Relaxed structures: Imm2 Cu2GeTe3(010) on R32 Ga7Te10(01-12)

6 cells of Cu2GeTe3(010) on 1 of Ga7Te10(01-12), with [20-1] along [01-1-1]; the film is strained by +0.0% and −2.7% in the plane and +1.0% along its normal. The learned potential PET-MAD placed the film on the substrate, for up to three pairs of terminations. DFT then relaxed up to 6 Å on each side of the interface, with the rest of the substrate held and the rest of the film rigid, and the same atoms of each slab alone.

The interface (24 Cu, 56 Ga, 12 Ge and 116 Te atoms), relaxed in r2SCAN+rVV10:
208
Lattice="10.2237 0 0 0 14.3833 0 0 0 56" pbc="T T F"
Te 0.302 5.993 7.283
Te 7.864 12.611 8.114
Ga 4.647 3.674 8.177
Ga 9.065 10.288 8.393
Te 8.714 2.454 8.524
Te 7.324 8.446 8.506
Te 1.292 10.125 8.78
Te 4.728 0.679 8.885
Ga 9.472 0.109 8.968
Ga 1.19 7.513 9.036
Te 3.774 7.214 9.623
Te 2.015 3.575 9.754
Ga 6.684 1.876 10.101
Te 4.523 11.44 10.254
Te 1.132 13.74 10.561
Ga 2.994 1.349 10.744
Ga 6.935 12.198 10.656
Te 6.25 4.316 10.928
Ga 8.119 8.37 10.967
Ga 3.726 4.992 11.096
Te 10.017 6.6 11.229
Ga 4.259 9.128 11.383
Te 8.829 10.8 11.908
Te 7.218 0.077 12.032
Ga 9.834 0.29 12.572
Te 9.843 2.925 12.623
Te 6.194 7.913 12.739
Te 2.182 9.566 13.017
Te 3.702 1.228 13.248
Ga 1.039 7.192 13.485
Te 3.054 5.436 13.643
Ga 1.985 3.023 13.876
Ga 7.157 10.139 13.867
Te 5.43 11.927 14.489
Te 0.318 13.109 14.489
Ga 8.876 3.023 15.101
Ga 3.703 10.139 15.111
Te 7.806 5.436 15.334
Ga 9.821 7.192 15.492
Te 7.158 1.228 15.73
Te 8.678 9.566 15.96
Te 4.666 7.913 16.238
Ga 1.062 0.242 16.441
Te 1.009 2.889 16.358
Te 3.673 0 16.935
Te 2.024 10.773 17.087
Te 4.481 4.233 17.478
Ga 6.587 9.157 17.572
Te 0.924 6.572 17.734
Ga 6.927 4.984 17.816
Ga 2.798 8.413 18.079
Ga 7.956 1.222 18.165
Ga 3.827 12.176 18.427
Te 9.83 13.764 18.51
Ga 4.167 1.965 18.672
Te 6.273 11.425 18.765
Te 8.73 3.581 19.157
Te 7.081 7.192 19.308
Ga 9.692 7.434 19.802
Te 9.745 10.081 19.885
Te 6.088 0.721 20.005
Te 2.076 2.375 20.283
Te 3.596 8.42 20.514
Ga 0.933 0 20.751
Te 2.948 12.628 20.909
Ga 7.051 2.947 21.133
Ga 1.878 10.214 21.142
Te 5.324 4.735 21.754
Te 0.212 5.918 21.754
Ga 3.597 2.947 22.377
Ga 8.77 10.214 22.367
Te 7.7 12.628 22.6
Ga 9.715 0 22.758
Te 7.052 8.42 22.995
Te 8.572 2.375 23.226
Te 4.56 0.721 23.504
Te 0.903 10.081 23.624
Ga 0.956 7.434 23.707
Te 3.567 7.192 24.201
Te 1.918 3.581 24.352
Te 4.375 11.425 24.744
Ga 6.481 1.965 24.837
Te 0.818 13.764 25
Ga 6.821 12.176 25.082
Ga 2.692 1.222 25.344
Ga 7.85 8.413 25.43
Ga 3.721 4.984 25.693
Te 9.724 6.572 25.775
Ga 4.061 9.157 25.937
Te 6.167 4.233 26.031
Te 8.624 10.773 26.422
Te 6.975 0 26.574
Ga 9.586 0.242 27.068
Te 9.639 2.889 27.151
Te 5.982 7.913 27.271
Te 1.97 9.566 27.549
Te 3.49 1.228 27.779
Ga 0.827 7.192 28.017
Te 2.842 5.436 28.175
Ga 1.772 3.023 28.408
Ga 6.945 10.139 28.398
Te 5.218 11.927 29.02
Te 0.106 13.109 29.02
Ga 8.664 3.023 29.633
Ga 3.491 10.139 29.642
Te 7.594 5.436 29.866
Ga 9.609 7.192 30.024
Te 6.946 1.228 30.261
Te 8.466 9.566 30.492
Te 4.478 7.886 30.654
Te 0.799 2.894 30.897
Ga 0.857 0.25 30.952
Te 3.47 0.006 31.463
Te 1.804 10.773 31.613
Ga 6.364 9.145 32.047
Te 4.303 4.223 32.219
Ga 6.792 4.948 32.378
Te 0.638 6.591 32.353
Ga 2.566 8.347 32.43
Ga 7.731 1.185 32.732
Ga 3.662 12.171 32.91
Te 9.567 13.627 32.868
Ga 3.876 1.892 33.319
Te 6.091 11.402 33.274
Te 8.558 3.525 33.779
Te 6.887 7.234 33.781
Ga 9.427 7.39 34.525
Te 5.88 0.709 34.62
Te 3.632 8.37 34.762
Te 1.859 2.231 34.932
Ga 0.739 14.246 35.018
Ga 1.883 10.154 35.213
Te 2.808 12.562 35.434
Ga 6.581 3.093 35.532
Te 9.649 9.842 35.558
Te 4.981 5.055 36.198
Te 9.6 6.008 36.719
Te 9.157 -0.001 36.849
Cu 7.144 5.833 37.495
Cu 0.376 8.234 37.624
Te 3.29 1.057 37.743
Te 6.738 10.424 37.81
Te 3.01 7.981 37.943
Cu 4.35 3.369 38.082
Cu 0.841 0.879 38.223
Te 6.918 3.256 38.202
Cu 8.373 12.402 38.252
Cu 4.295 10.117 38.393
Ge 0.424 4.637 39.736
Ge 0.108 11.768 39.675
Te 6.594 6.684 39.92
Te 2.991 11.613 39.928
Ge 4.036 14.108 39.911
Te 10.025 9.039 39.998
Ge 7.377 9.238 40.013
Te 6.764 13.696 40.029
Te 3.183 4.346 40.103
Ge 3.897 6.898 40.118
Ge 7.629 1.819 40.247
Te 0.044 1.946 40.329
Cu 3.941 10.432 42.033
Cu 7.47 5.58 42.1
Te 3.262 0.771 42.211
Cu 4.08 3.148 42.18
Te 6.609 3.183 42.232
Te 10.005 5.533 42.185
Cu 0.603 7.921 42.163
Te 6.48 10.323 42.227
Cu 7.455 12.655 42.237
Te 9.982 12.657 42.179
Te 3.123 8.04 42.309
Cu 0.757 0.579 42.355
Te 9.971 1.984 44.198
Te 3.155 4.381 44.198
Te 6.563 6.779 44.198
Te 9.971 9.176 44.198
Te 3.155 11.573 44.198
Te 6.563 13.97 44.198
Cu 7.452 1.942 44.259
Cu 0.636 4.339 44.259
Cu 4.044 6.736 44.259
Cu 7.452 9.133 44.259
Cu 0.636 11.53 44.259
Cu 4.044 13.928 44.259
Te 3.207 0.709 46.353
Ge 0.534 0.881 46.428
Te 6.615 3.107 46.353
Ge 3.942 3.278 46.428
Te 10.023 5.504 46.353
Ge 7.35 5.676 46.428
Te 3.207 7.901 46.353
Ge 0.534 8.073 46.428
Te 6.615 10.298 46.353
Ge 3.942 10.47 46.428
Te 10.023 12.695 46.353
Ge 7.35 12.867 46.428
Cu 7.698 1.602 48.006
Cu 0.883 3.999 48.006
Cu 4.29 6.396 48.006
Cu 7.698 8.794 48.006
Cu 0.883 11.191 48.006
Cu 4.29 13.588 48.006
Te 10.084 1.831 48.716
Te 3.269 4.228 48.716
Te 6.676 6.625 48.716
Te 10.084 9.023 48.716
Te 3.269 11.42 48.716
Te 6.676 13.817 48.716

The strained slab of Imm2 Cu2GeTe3(010) alone (24 Cu, 12 Ge and 36 Te atoms), relaxed in r2SCAN+rVV10:
72
Lattice="10.2237 0 0 0 14.3833 0 0 0 25.6" pbc="T T F"
Te 3.281 0.633 7.308
Te 6.689 3.031 7.308
Te 10.097 5.428 7.308
Te 3.281 7.825 7.308
Te 6.689 10.222 7.308
Te 10.097 12.619 7.308
Cu 0.9 0.398 8.012
Cu 4.308 2.795 8.012
Cu 7.716 5.192 8.012
Cu 0.9 7.589 8.012
Cu 4.308 9.986 8.012
Cu 7.716 12.384 8.012
Ge 7.4 2.061 9.579
Ge 0.584 4.458 9.579
Ge 3.992 6.855 9.579
Ge 7.4 9.253 9.579
Ge 0.584 11.65 9.579
Ge 3.992 14.047 9.579
Te 10.077 1.887 9.684
Te 3.261 4.284 9.684
Te 6.669 6.682 9.684
Te 10.077 9.079 9.684
Te 3.261 11.476 9.684
Te 6.669 13.873 9.684
Cu 0.675 0.719 11.781
Te 3.187 0.768 11.813
Cu 4.082 3.116 11.781
Te 6.595 3.165 11.813
Cu 7.49 5.514 11.781
Te 10.003 5.563 11.813
Cu 0.675 7.911 11.781
Te 3.187 7.96 11.813
Cu 4.082 10.308 11.781
Te 6.595 10.357 11.813
Cu 7.49 12.705 11.781
Te 10.003 12.754 11.813
Te 9.997 1.973 13.793
Te 3.181 4.37 13.793
Te 6.589 6.767 13.793
Te 9.997 9.164 13.793
Te 3.181 11.562 13.793
Te 6.589 13.959 13.793
Cu 7.478 1.93 13.853
Cu 0.662 4.327 13.853
Cu 4.07 6.725 13.853
Cu 7.478 9.122 13.853
Cu 0.662 11.519 13.853
Cu 4.07 13.916 13.853
Te 3.233 0.698 15.947
Te 6.641 3.095 15.947
Te 10.049 5.492 15.947
Te 3.233 7.889 15.947
Te 6.641 10.287 15.947
Te 10.049 12.684 15.947
Ge 0.56 0.87 16.023
Ge 3.968 3.267 16.023
Ge 7.376 5.664 16.023
Ge 0.56 8.061 16.023
Ge 3.968 10.459 16.023
Ge 7.376 12.856 16.023
Cu 7.724 1.59 17.6
Cu 0.909 3.988 17.6
Cu 4.316 6.385 17.6
Cu 7.724 8.782 17.6
Cu 0.909 11.179 17.6
Cu 4.316 13.576 17.6
Te 10.11 1.82 18.311
Te 3.295 4.217 18.311
Te 6.702 6.614 18.311
Te 10.11 9.011 18.311
Te 3.295 11.409 18.311
Te 6.702 13.806 18.311
